Relaxed point defects in HfSSe (P-3m1)

Each is one defect in a periodic cell, named by the atoms that it adds and removes. Nearby atoms may have rearranged, and its site needn't be the most stable one. Unless it was free, the lattice is the bulk crystal's, which may come from another functional.

Hf in place of one Se atom (Hf19S18Se17, charge +6), loosely relaxed in r2SCAN+rVV10:
54
Lattice="11.0714 0 0 5.5357 9.5881 0 0 0 12.0918" pbc="T T T"
Hf 9.161 3.241 0.184
Hf 1.951 3.251 0.223
Hf 5.548 9.493 0.185
S 3.737 2.068 1.411
S 7.387 2.061 1.384
S 11.085 2.125 1.421
S 5.551 5.333 1.354
S 9.285 5.373 1.385
S 12.894 5.39 1.401
S 7.452 8.535 1.39
S 11.103 8.527 1.4
S 14.713 8.544 1.379
Se 1.808 1.072 4.429
Se 9.204 1.066 4.412
Se 11.048 4.234 4.421
Se 3.81 4.341 4.435
Se 5.504 1.138 4.513
Se 7.214 4.368 4.451
Se 5.538 7.266 4.454
Se 9.146 7.418 4.516
Se 12.953 7.407 4.52
Hf 1.996 3.298 5.765
Hf 9.033 3.294 5.761
Hf 5.511 9.385 5.757
Hf 11.042 6.411 6.025
Hf 9.229 9.565 6.023
Hf 12.884 9.58 6.021
Hf 5.516 3.186 6.203
Hf 14.736 6.393 6.211
Hf 7.375 6.397 6.258
Se 3.5 2.147 7.621
Se 7.523 2.148 7.611
Se 9.278 5.15 7.623
Se 12.833 5.174 7.622
Se 11.055 8.516 7.625
Se 7.245 8.675 7.619
Se 14.838 8.651 7.612
Se 5.519 5.323 7.78
Hf 11.145 2.148 9.384
S 1.81 1.123 10.611
S 5.542 1.059 10.633
S 9.349 1.132 10.555
S 11.111 4.17 10.615
S 9.26 7.471 10.633
S 12.919 7.458 10.623
S 3.654 4.227 10.703
S 7.444 4.233 10.689
S 5.553 7.515 10.682
Hf 5.555 3.215 12.046
Hf 3.722 6.387 12.031
Hf 7.382 6.383 12.021
Hf 12.851 9.543 12.04
Hf 11.087 6.484 12.055
Hf 9.32 9.543 12.073

Hf in place of one Se atom (Hf19S18Se17, charge +5, atomic moments summing to 0.5 μB), loosely relaxed in r2SCAN+rVV10:
54
Lattice="11.0714 0 0 5.5357 9.5881 0 0 0 12.0918" pbc="T T T"
Hf 9.182 3.236 0.141
Hf 5.557 9.512 0.143
Hf 1.945 3.244 0.18
S 3.732 2.066 1.385
S 7.405 2.061 1.36
S 11.09 2.129 1.408
S 5.559 5.333 1.359
S 9.301 5.367 1.361
S 12.891 5.382 1.377
S 7.459 8.55 1.365
S 11.11 8.528 1.356
S 14.724 8.557 1.355
Se 1.791 1.077 4.45
Se 9.207 1.069 4.444
Se 11.041 4.218 4.448
Se 5.5 1.105 4.514
Se 3.757 4.312 4.476
Se 7.248 4.322 4.484
Se 5.514 7.326 4.487
Se 9.163 7.432 4.531
Se 12.921 7.424 4.522
Hf 1.945 3.268 5.859
Hf 9.074 3.267 5.859
Hf 5.51 9.443 5.853
Hf 7.354 -0.001 6.047
Hf 11.045 6.388 6.047
Hf 9.207 9.585 6.043
Hf 5.511 3.175 6.185
Hf 7.371 6.399 6.236
Hf 14.722 6.4 6.194
Se 11.037 8.511 7.623
Se 3.53 2.138 7.666
Se 7.475 2.135 7.655
Se 9.252 5.189 7.659
Se 12.837 5.204 7.664
Se 5.506 5.318 7.749
Se 7.264 8.638 7.655
Se 14.804 8.623 7.651
Hf 11.157 2.152 9.262
S 9.367 1.14 10.527
S 1.809 1.127 10.589
S 5.553 1.07 10.615
S 11.117 4.168 10.585
S 9.256 7.467 10.613
S 12.938 7.457 10.606
S 3.673 4.237 10.693
S 7.439 4.242 10.679
S 5.56 7.503 10.675
Hf 5.561 3.217 12.046
Hf 3.73 6.388 12.033
Hf 7.388 6.385 12.022
Hf 11.094 6.473 12.017
Hf 9.32 9.549 12.033
Hf 12.866 9.548 12.008
